Relaxed structures: Fm-3m BaTe(100) on R-3c ScBO3(10-14)

3 cells of BaTe(100) on 2 of ScBO3(10-14), with [011] along [1-210]; the film is strained by +0.6% and −4.0% in the plane and +0.6% along its normal. The learned potential PET-MAD placed the film on the substrate, for up to three pairs of terminations. DFT then relaxed up to 6 Å on each side of the interface, with the rest of the substrate held and the rest of the film rigid, and the same atoms of each slab alone.

The interface (28 B, 18 Ba, 84 O, 28 Sc and 18 Te atoms), relaxed in r2SCAN+rVV10:
176
Lattice="4.7643 0 0 0 14.9823 0 0 0 51.84" pbc="T T F"
O 3.188 1.545 6.743
O 1.574 5.293 6.742
O 3.188 9.036 6.743
O 1.574 12.784 6.742
O 1.028 2.392 7.384
B 2.42 2.403 7.446
B 2.342 6.149 7.446
O 3.733 6.137 7.383
O 1.028 9.883 7.384
B 2.42 9.894 7.446
B 2.342 13.64 7.446
O 3.733 13.628 7.383
Sc 4.68 0.556 7.589
Sc 0.082 4.303 7.587
Sc 4.68 8.047 7.589
Sc 0.082 11.794 7.587
O 3.041 3.332 8.299
O 1.72 7.076 8.301
O 3.041 10.823 8.299
O 1.72 14.567 8.301
O 4.08 0.821 9.519
O 0.682 4.567 9.519
O 4.08 8.312 9.519
O 0.682 12.058 9.519
B 0.011 1.711 10.315
O 1.382 1.714 10.292
Sc 2.408 3.569 10.278
O 3.379 5.46 10.291
B 4.75 5.457 10.314
Sc 2.353 7.315 10.278
B 0.011 9.202 10.315
O 1.382 9.205 10.292
Sc 2.408 11.06 10.278
B 4.75 12.948 10.314
O 3.379 12.951 10.291
Sc 2.353 14.806 10.278
O 4.08 2.585 11.111
O 0.68 6.331 11.11
O 4.08 10.076 11.111
O 0.68 13.822 11.11
O 3.072 0.112 12.28
O 1.692 3.858 12.28
O 3.072 7.603 12.28
O 1.692 11.349 12.28
O 1.003 0.989 13.091
B 2.382 0.989 13.091
Sc 0 2.862 13.091
B 2.382 4.735 13.091
O 3.761 4.735 13.091
Sc 0 6.608 13.091
O 1.003 8.481 13.091
B 2.382 8.481 13.091
Sc 0 10.353 13.091
B 2.382 12.226 13.091
O 3.761 12.226 13.091
Sc 0 14.099 13.091
O 3.072 1.867 13.901
O 1.692 5.612 13.901
O 3.072 9.358 13.901
O 1.692 13.103 13.901
O 0.69 3.142 15.08
O 4.075 6.888 15.08
O 0.69 10.633 15.08
O 4.075 14.379 15.08
B 0 0.274 15.891
O 1.379 0.274 15.891
Sc 2.382 2.147 15.891
B 0 4.019 15.891
O 3.385 4.019 15.891
Sc 2.382 5.892 15.891
B 0 7.765 15.891
O 1.379 7.765 15.891
Sc 2.382 9.638 15.891
B 0 11.511 15.891
O 3.385 11.511 15.891
Sc 2.382 13.383 15.891
O 4.075 1.151 16.702
O 0.69 4.897 16.702
O 4.075 8.642 16.702
O 0.69 12.388 16.702
O 1.692 2.427 17.881
O 3.072 6.172 17.881
O 1.692 9.918 17.881
O 3.072 13.663 17.881
Sc 0 1.431 18.691
B 2.382 3.304 18.691
O 3.761 3.304 18.691
Sc 0 5.177 18.691
O 1.003 7.049 18.691
B 2.382 7.049 18.691
Sc 0 8.922 18.691
B 2.382 10.795 18.691
O 3.761 10.795 18.691
Sc 0 12.668 18.691
O 1.003 14.541 18.691
B 2.382 14.541 18.691
O 3.072 0.435 19.502
O 1.692 4.181 19.502
O 3.072 7.927 19.502
O 1.692 11.672 19.502
O 4.074 5.431 20.649
O 0.683 1.68 20.69
O 0.68 9.256 20.663
O 4.065 12.967 20.712
B 0.012 6.328 21.413
O 1.381 6.325 21.421
Sc 2.346 8.239 21.428
Sc 2.376 0.685 21.54
O 3.379 2.575 21.504
B 4.753 2.564 21.474
Sc 2.398 4.467 21.478
O 3.372 10.085 21.482
B 4.748 10.106 21.505
Sc 2.375 11.941 21.53
B 4.752 13.82 21.549
O 1.368 13.815 21.558
O 4.076 7.232 22.183
O 0.687 3.47 22.254
O 0.659 10.963 22.345
O 4.07 14.694 22.376
O 1.671 8.451 23.345
O 1.686 1.007 23.542
O 3.084 4.811 23.461
O 3.022 12.133 23.525
Sc 4.681 7.456 24.096
Sc 0.044 3.786 24.16
O 0.98 5.657 24.176
B 2.362 5.739 24.218
B 2.34 9.309 24.201
B 2.346 1.958 24.311
O 3.733 1.959 24.349
O 3.726 9.319 24.274
B 2.397 13.071 24.327
Sc 4.707 0.037 24.401
Sc 0.039 11.173 24.401
O 1.016 13.091 24.48
O 2.986 6.705 24.925
O 1.647 2.895 25.016
O 1.605 10.061 25.044
O 3.149 13.936 25.059
Ba 2.36 8.363 27.339
Te 0.014 0.811 27.489
Te 0.035 5.796 27.506
Te 4.604 10.918 27.546
Ba 2.309 13.356 27.546
Ba 2.374 3.319 27.578
Te 2.348 8.337 30.945
Ba 4.735 0.826 31.036
Te 2.353 3.323 31.05
Ba 4.737 5.847 31.005
Ba 4.725 10.823 31.016
Te 2.348 13.329 31.053
Te 4.733 0.834 34.538
Ba 2.351 3.332 34.538
Te 4.733 5.829 34.538
Ba 2.351 8.326 34.538
Te 4.733 10.823 34.538
Ba 2.351 13.32 34.538
Ba 4.733 0.834 38.07
Te 2.351 3.332 38.07
Ba 4.733 5.829 38.07
Te 2.351 8.326 38.07
Ba 4.733 10.823 38.07
Te 2.351 13.32 38.07
Te 4.738 0.841 41.583
Ba 2.356 3.337 41.604
Te 4.738 5.835 41.583
Ba 2.356 8.331 41.604
Te 4.738 10.829 41.583
Ba 2.356 13.325 41.604
Ba 4.74 0.838 45.018
Ba 4.74 5.832 45.018
Ba 4.74 10.827 45.018
Te 2.357 3.337 45.1
Te 2.357 8.331 45.1
Te 2.357 13.325 45.1

The strained slab of Fm-3m BaTe(100) alone (18 Ba and 18 Te atoms), relaxed in r2SCAN+rVV10:
36
Lattice="4.7643 0 0 0 14.9823 0 0 0 30.72" pbc="T T F"
Te 4.743 0.825 6.564
Ba 2.362 3.321 6.644
Te 4.743 5.82 6.563
Ba 2.362 8.315 6.643
Te 4.745 10.812 6.563
Ba 2.363 13.308 6.644
Ba 4.739 0.822 10.059
Te 2.357 3.321 10.083
Ba 4.74 5.816 10.058
Te 2.357 8.315 10.081
Ba 4.74 10.81 10.059
Te 2.357 13.308 10.082
Te 4.737 0.819 13.595
Ba 2.354 3.316 13.595
Te 4.737 5.813 13.595
Ba 2.354 8.31 13.595
Te 4.737 10.807 13.595
Ba 2.354 13.304 13.595
Ba 4.737 0.819 17.127
Te 2.354 3.316 17.127
Ba 4.737 5.813 17.127
Te 2.354 8.31 17.127
Ba 4.737 10.807 17.127
Te 2.354 13.304 17.127
Te 4.741 0.826 20.64
Te 4.741 5.82 20.64
Te 4.741 10.814 20.64
Ba 2.36 3.321 20.661
Ba 2.36 8.315 20.661
Ba 2.36 13.31 20.661
Ba 4.744 0.823 24.076
Ba 4.744 5.817 24.076
Ba 4.744 10.811 24.076
Te 2.36 3.322 24.157
Te 2.36 8.316 24.157
Te 2.36 13.31 24.157
